Relaxed surfaces of In4SbSe3 (I4/mmm)

Miller indices refer to the conventional cell with roughly a = 6.0 Å, c = 11.8 Å. A slab's termination, or an adsorbate's site, needn't be the most stable one. Unless it was free, the lattice is the bulk crystal's, which may come from another functional.

A (301) slab (48 In, 12 Sb and 36 Se atoms), relaxed in r2SCAN+rVV10 with the first 36 atoms held:
96
Lattice="5.9007 0 0 0 35.4994 0 0 0 25.9772" pbc="T T F"
In 0 11.016 11.049
Se 2.95 11.016 11.049
Se 0 28.766 11.049
In 2.95 28.766 11.049
In 2.95 13.84 11.525
Se 0 13.892 11.534
In 0 31.59 11.525
Se 2.95 31.642 11.534
In 0 16.769 12.019
Sb 2.95 16.769 12.019
Sb 0 34.519 12.019
In 2.95 34.519 12.019
In 0 1.948 12.512
Se 2.95 1.896 12.504
Se 0 19.645 12.504
In 2.95 19.697 12.512
Se 0 4.772 12.989
In 2.95 4.772 12.989
In 0 22.522 12.989
Se 2.95 22.522 12.989
In 0 7.597 13.465
Se 2.95 7.649 13.473
In 2.95 25.347 13.465
Se 0 25.399 13.473
Sb 0 10.525 13.958
In 2.95 10.525 13.958
In 0 28.275 13.958
Sb 2.95 28.275 13.958
Se 2.95 13.402 14.443
Se 0 31.152 14.443
In 0 13.454 14.452
In 2.95 31.204 14.452
Se 0 16.279 14.928
In 2.95 16.279 14.928
In 0 34.028 14.928
Se 2.95 34.028 14.928
Se 0 6.102 6.99
In 2.95 5.982 7.133
Se 2.95 8.742 7.67
Se 0 26.432 7.652
In 2.95 26.436 7.72
In 0 8.62 7.839
Sb 0 11.537 8.113
Sb 2.95 29.432 8.123
In 0 29.162 8.211
In 2.95 11.594 8.267
Se 0 32.307 8.597
Se 2.95 14.424 8.653
In 0 14.475 8.766
In 2.95 32.244 8.812
Se 0 17.291 8.943
Se 2.95 35.008 8.95
In 2.95 17.272 9.124
In 0 34.968 9.169
Se 0 2.248 9.479
In 0 5.168 9.634
Se 2.95 20.09 9.6
In 2.95 2.208 9.739
In 0 20.005 9.736
Sb 2.95 5.172 10.075
Sb 0 22.986 10.104
In 2.95 22.898 10.195
In 0 25.907 10.318
In 2.95 8.157 10.43
Se 0 8.116 10.556
Se 2.95 25.93 10.569
Se 0 1.364 15.409
Se 2.95 19.178 15.422
In 0 19.138 15.547
In 2.95 1.388 15.659
In 0 4.396 15.782
Sb 2.95 4.308 15.873
Sb 0 22.122 15.902
In 2.95 7.289 16.241
In 0 25.086 16.239
In 2.95 22.126 16.343
Se 0 7.204 16.377
Se 2.95 25.046 16.498
In 2.95 27.826 16.808
In 0 10.022 16.853
Se 2.95 10.003 17.034
Se 0 27.786 17.028
In 2.95 12.819 17.212
In 0 30.55 17.165
Se 0 12.87 17.324
Se 2.95 30.487 17.38
In 0 15.7 17.71
In 2.95 33.632 17.767
Sb 2.95 15.758 17.864
Sb 0 33.361 17.854
In 2.95 18.674 18.138
In 0 0.859 18.257
Se 2.95 0.862 18.326
Se 0 18.552 18.307
In 0 21.312 18.844
Se 2.95 21.192 18.987

A (301) slab (24 In, 6 Sb and 18 Se atoms), relaxed in r2SCAN+rVV10 with the first 20 atoms held:
48
Lattice="5.9007 0 0 -2.9503 17.7497 0 0 0 25.5011" pbc="T T F"
Se 0 8.139 10.564
In 2.95 8.191 10.573
In 0 11.016 11.049
Se 2.95 11.016 11.049
In 2.95 13.84 11.525
Se 0 13.892 11.534
In 0 16.769 12.019
Sb 2.95 16.769 12.019
In 0 1.948 12.512
Se 2.95 1.896 12.504
Se 0 4.772 12.989
In 2.95 4.772 12.989
In 0 7.597 13.465
Se 2.95 7.649 13.473
Sb 0 10.525 13.958
In 2.95 10.525 13.958
Se 2.95 13.402 14.443
In 0 13.454 14.452
Se 0 16.279 14.928
In 2.95 16.279 14.928
Se 0 6.109 7.004
In 2.95 6.032 7.166
Se 2.95 8.762 7.744
In 0 8.634 7.853
Sb 0 11.549 8.093
In 2.95 11.601 8.259
Se 2.95 14.455 8.637
In 0 14.478 8.77
Se 0 17.295 8.955
In 2.95 17.269 9.136
Se 0 2.331 9.524
In 2.95 2.247 9.749
In 0 5.19 9.654
Sb 2.95 5.231 10.096
Se 0 1.372 15.422
In 2.95 1.397 15.652
In 0 4.404 15.791
Sb 2.95 4.336 15.877
In 2.95 7.299 16.277
Se 0 7.28 16.454
In 0 10.069 16.811
Se 2.95 10.035 17.028
In 2.95 12.786 17.157
Se 0 12.755 17.365
Sb 2.95 15.593 17.844
In 0 15.889 17.752
In 0 0.835 18.249
Se 2.95 0.86 18.326

A (310) slab (24 In, 6 Sb and 18 Se atoms), relaxed in r2SCAN+rVV10 with the first 16 atoms held:
48
Lattice="11.0038 0 0 -4.8171 9.8934 0 0 0 24.6028" pbc="T T F"
In 10.213 0.495 10.902
Se 0.756 2.968 10.902
In 2.302 5.441 10.902
Se 3.849 7.915 10.902
In 3.101 1.439 11.835
Sb 4.675 3.957 11.835
In 6.25 6.475 11.835
Se -3.235 8.904 11.835
Se 5.502 0 12.768
In 7.049 2.473 12.768
Se -2.409 4.947 12.768
In -0.862 7.42 12.768
Sb 9.422 0.989 13.701
In -0.007 3.507 13.701
Se 1.511 5.936 13.701
In 3.03 8.365 13.701
In 8.585 1.513 6.832
Se -0.416 3.995 7.088
Se 2.413 8.519 7.088
In 1.111 6.187 7.516
Se 3.365 4.777 7.901
Sb -4.79 9.876 8.108
In 1.639 2.506 8.27
In 4.651 7.323 8.27
Se 4.047 0.994 8.977
Se 7.064 5.819 8.977
In 5.521 3.429 9.157
In -2.537 8.468 9.168
In -1.599 4.399 9.618
In 1.532 9.406 9.618
Se 7.891 1.947 9.753
Sb -0.151 6.975 9.98
Se 2.345 2.032 14.665
Se 5.387 6.896 14.665
In 3.904 4.44 14.917
In -4.078 9.431 14.949
In 4.79 0.524 15.383
In 7.812 5.357 15.383
Se 6.212 2.996 15.615
Sb -1.628 7.899 15.596
In 8.614 1.494 16.442
In 0.772 6.398 16.41
Se -0.982 3.978 16.52
Se 2.18 9.035 16.52
In 1.284 2.538 17.28
In 4.467 7.628 17.28
Se 10.799 0.128 17.549
Sb 2.976 5.02 17.648

A (107) slab (56 In, 14 Sb and 42 Se atoms), relaxed in r2SCAN+rVV10 with the first 44 atoms held:
112
Lattice="5.9007 0 0 0 42.9213 0 0 0 25.5691" pbc="T T F"
In 0 19.4 10.729
In 2.95 40.861 10.729
Se 2.95 19.414 10.779
Se 0 40.875 10.779
Se 0 7.265 11.18
In 2.95 7.265 11.18
In 0 28.725 11.18
Se 2.95 28.725 11.18
Se 0 16.575 11.581
In 2.95 16.59 11.632
Se 2.95 38.036 11.581
In 0 38.05 11.632
In 0 4.425 11.982
Sb 2.95 4.425 11.982
Sb 0 25.886 11.982
In 2.95 25.886 11.982
In 0 13.722 12.333
In 2.95 35.182 12.333
Se 2.95 13.736 12.383
Se 0 35.197 12.383
Se 0 1.586 12.785
In 2.95 1.586 12.785
In 0 23.047 12.785
Se 2.95 23.047 12.785
Se 0 10.897 13.186
In 2.95 10.911 13.236
In 0 32.372 13.236
Se 2.95 32.357 13.186
Sb 0 20.208 13.587
In 2.95 20.208 13.587
In 0 41.668 13.587
Sb 2.95 41.668 13.587
In 0 8.043 13.937
In 2.95 29.504 13.937
Se 2.95 8.058 13.988
Se 0 29.518 13.988
In 0 17.368 14.389
Se 2.95 17.368 14.389
Se 0 38.829 14.389
In 2.95 38.829 14.389
Se 0 5.218 14.79
In 2.95 5.233 14.84
In 0 26.693 14.84
Se 2.95 26.679 14.79
Sb 0 42.7 6.848
In 2.95 42.724 7.302
Se 2.95 30.172 7.426
Se 0 9.194 7.512
In 0 30.423 7.544
In 2.95 9.045 7.604
In 2.95 18.832 7.878
In 0 40.117 8.093
Se 0 18.678 8.239
Se 2.95 40.033 8.177
Se 2.95 6.35 8.315
In 0 6.525 8.429
Se 0 27.78 8.4
In 2.95 27.788 8.594
Sb 0 37.25 8.642
Sb 2.95 15.761 8.727
In 0 16.009 8.823
In 2.95 37.189 8.9
Se 2.95 25.078 8.964
In 2.95 3.62 9.106
Se 0 3.504 9.175
In 0 24.995 9.165
In 0 0.798 9.633
In 2.95 13.079 9.74
In 0 34.51 9.723
Se 2.95 34.477 9.724
Se 0 12.958 9.762
Se 2.95 0.66 9.98
Se 0 22.234 9.975
In 2.95 31.436 9.991
In 0 10.134 10.093
In 2.95 22.285 10.068
Sb 2.95 10.2 10.404
Sb 0 31.614 10.356
Sb 0 14.433 15.165
Sb 2.95 35.94 15.213
In 0 2.348 15.501
In 2.95 14.499 15.476
Se 2.95 2.399 15.594
Se 0 23.973 15.589
In 0 36.118 15.578
In 0 11.553 15.829
Se 2.95 11.675 15.807
In 2.95 33.045 15.846
Se 0 33.077 15.845
In 2.95 23.835 15.936
Se 2.95 21.129 16.394
In 2.95 42.559 16.404
In 0 21.013 16.463
Se 0 42.476 16.605
In 2.95 8.624 16.746
In 0 30.365 16.669
Sb 0 8.872 16.842
Sb 2.95 30.304 16.927
In 0 39.766 16.975
In 2.95 18.108 17.14
Se 2.95 39.774 17.169
Se 2.95 5.955 17.33
Se 0 18.283 17.254
Se 0 27.521 17.392
In 2.95 27.437 17.476
In 0 5.801 17.691
In 0 15.588 17.965
In 2.95 37.131 18.025
Se 2.95 15.439 18.057
Se 0 37.382 18.143
In 0 24.831 18.267
Sb 2.95 24.854 18.722

A (103) slab (32 In, 8 Sb and 24 Se atoms), relaxed in r2SCAN+rVV10:
64
Lattice="5.9007 0 0 0 21.2018 0 0 0 27.3299" pbc="T T F"
In 2.95 3.349 7.35
Se 0 3.359 7.355
In 2.95 6.53 7.431
Se 0 7.197 7.978
Se 2.95 17.752 7.96
In 0 17.771 8.071
Sb 0 11.321 8.628
Sb 2.95 0.627 8.696
In 0 0.984 8.773
In 2.95 11.163 9.02
In 0 4.972 9.492
In 2.95 15.567 9.649
Se 0 15.356 9.675
Se 2.95 4.743 9.872
In 0 8.844 10.114
In 2.95 19.371 10.236
Se 0 19.41 10.54
Se 2.95 8.808 10.564
In 0 12.884 11.085
In 2.95 2.236 11.201
Se 0 2.239 11.31
Se 2.95 12.871 11.281
Sb 0 6.469 12.022
In 0 16.977 12.039
In 2.95 6.41 12.209
Sb 2.95 17.077 12.166
In 2.95 10.392 12.81
Se 0 10.493 12.82
In 0 20.997 12.76
Se 2.95 21.049 12.857
Se 0 14.543 13.602
In 0 4.004 13.654
Se 2.95 3.975 13.728
In 2.95 14.514 13.676
Se 2.95 8.025 14.509
In 0 8.126 14.52
Se 0 18.67 14.473
In 2.95 18.723 14.569
In 0 12.108 15.121
Sb 0 1.441 15.164
In 2.95 1.54 15.29
Sb 2.95 12.049 15.308
Se 0 5.647 16.049
Se 2.95 16.279 16.02
In 0 16.282 16.129
In 2.95 5.634 16.245
Se 0 9.71 16.766
Se 2.95 20.309 16.79
In 0 20.349 17.093
In 2.95 9.674 17.216
Se 0 13.775 17.458
In 0 2.951 17.681
Se 2.95 3.162 17.655
In 2.95 13.546 17.838
In 0 7.354 18.31
In 2.95 17.534 18.557
Sb 0 17.89 18.634
Sb 2.95 7.197 18.701
In 2.95 0.747 19.259
Se 0 0.766 19.37
Se 2.95 11.321 19.352
In 0 11.988 19.899
In 0 15.169 19.98
Se 2.95 15.159 19.975

A (107) slab (28 In, 7 Sb and 21 Se atoms), relaxed in r2SCAN+rVV10 with the first 20 atoms held:
56
Lattice="5.9007 0 0 -2.9503 21.4606 0 0 0 25.168" pbc="T T F"
In 0 21.015 10.83
Se 2.95 21.001 10.779
Sb 0 8.851 11.18
In 2.95 8.851 11.18
In 2.95 18.147 11.531
Se 0 18.161 11.581
In 0 6.011 11.982
Se 2.95 6.011 11.982
In 0 15.336 12.434
Se 2.95 15.322 12.383
Sb 0 3.172 12.785
In 2.95 3.172 12.785
In 2.95 12.469 13.135
Se 0 12.483 13.186
In 0 0.333 13.587
Se 2.95 0.333 13.587
Se 2.95 9.644 13.988
In 0 9.658 14.038
In 0 18.954 14.389
Sb 2.95 18.954 14.389
In 2.95 2.791 7.345
Se 0 1.808 7.414
Se 0 10.919 7.466
In 2.95 10.882 7.603
Sb 0 20.133 7.99
In 2.95 20.608 8.023
Se 2.95 8.079 8.318
In 0 8.276 8.301
In 0 17.457 8.925
Se 2.95 17.387 8.977
In 2.95 5.391 9.12
Se 0 5.241 9.241
Sb 0 14.593 9.541
In 2.95 14.663 9.703
In 0 2.571 9.923
In 0 11.676 10.114
Se 2.95 2.209 10.152
Se 2.95 11.746 10.453
Se 0 6.913 14.751
In 2.95 6.729 15.016
Se 0 16.068 15.123
In 2.95 16.142 15.47
Se 2.95 4.05 15.618
In 0 3.801 15.686
In 0 13.254 15.849
Sb 2.95 13.23 16.014
In 2.95 1.078 16.384
Se 0 1.119 16.455
Se 0 10.442 16.608
In 2.95 10.355 16.654
In 2.95 19.605 17.248
Se 0 19.756 17.231
In 0 7.738 17.426
Sb 2.95 7.731 17.814
In 0 17.024 17.952
Se 2.95 16.922 18.11

A (107) slab (28 In, 7 Sb and 21 Se atoms), relaxed in r2SCAN+rVV10 with the first 24 atoms held:
56
Lattice="5.9007 0 0 -2.9503 21.4606 0 0 0 27.5742" pbc="T T F"
Se 0 16.575 11.581
In 2.95 16.59 11.632
In 0 4.425 11.982
Sb 2.95 4.425 11.982
In 0 13.722 12.333
Se 2.95 13.736 12.383
Se 0 1.586 12.785
In 2.95 1.586 12.785
Se 0 10.897 13.186
In 2.95 10.911 13.236
Sb 0 20.208 13.587
In 2.95 20.208 13.587
In 0 8.043 13.937
Se 2.95 8.058 13.988
In 0 17.368 14.389
Se 2.95 17.368 14.389
Se 0 5.218 14.79
In 2.95 5.233 14.84
Sb 0 14.529 15.191
In 2.95 14.529 15.191
In 0 2.365 15.541
Se 2.95 2.379 15.592
In 0 11.69 15.993
Se 2.95 11.69 15.993
Sb 2.949 21.246 6.845
In -0.001 21.27 7.339
In 2.95 18.663 8.074
Se -0.001 18.597 8.255
Sb 2.95 15.795 8.691
In 0 15.74 8.915
In 2.949 12.971 9.641
In 0 0.628 9.774
Se 0 13.003 9.763
Se 2.95 0.752 9.99
Sb 2.949 10.083 10.299
In -0.001 10.109 10.462
Se 2.95 19.383 10.792
In 0 19.523 10.762
In 2.95 7.302 11.299
Se -0.001 7.321 11.374
In -0.001 21.012 16.449
Se 2.951 20.914 16.533
Sb 0 8.92 16.695
In 2.95 8.81 16.932
In 2.946 18.157 17.096
Se 0.002 18.143 17.314
Se 2.949 5.983 17.575
In -0.002 6.13 17.784
In -0.003 15.385 17.959
Se 2.953 15.467 18.091
In 2.947 12.625 18.654
Se 0.001 12.716 18.852
In -0.003 9.712 19.549
Se 2.948 9.913 19.608
In 2.948 7.114 20.286
Se -0.004 7.084 20.45
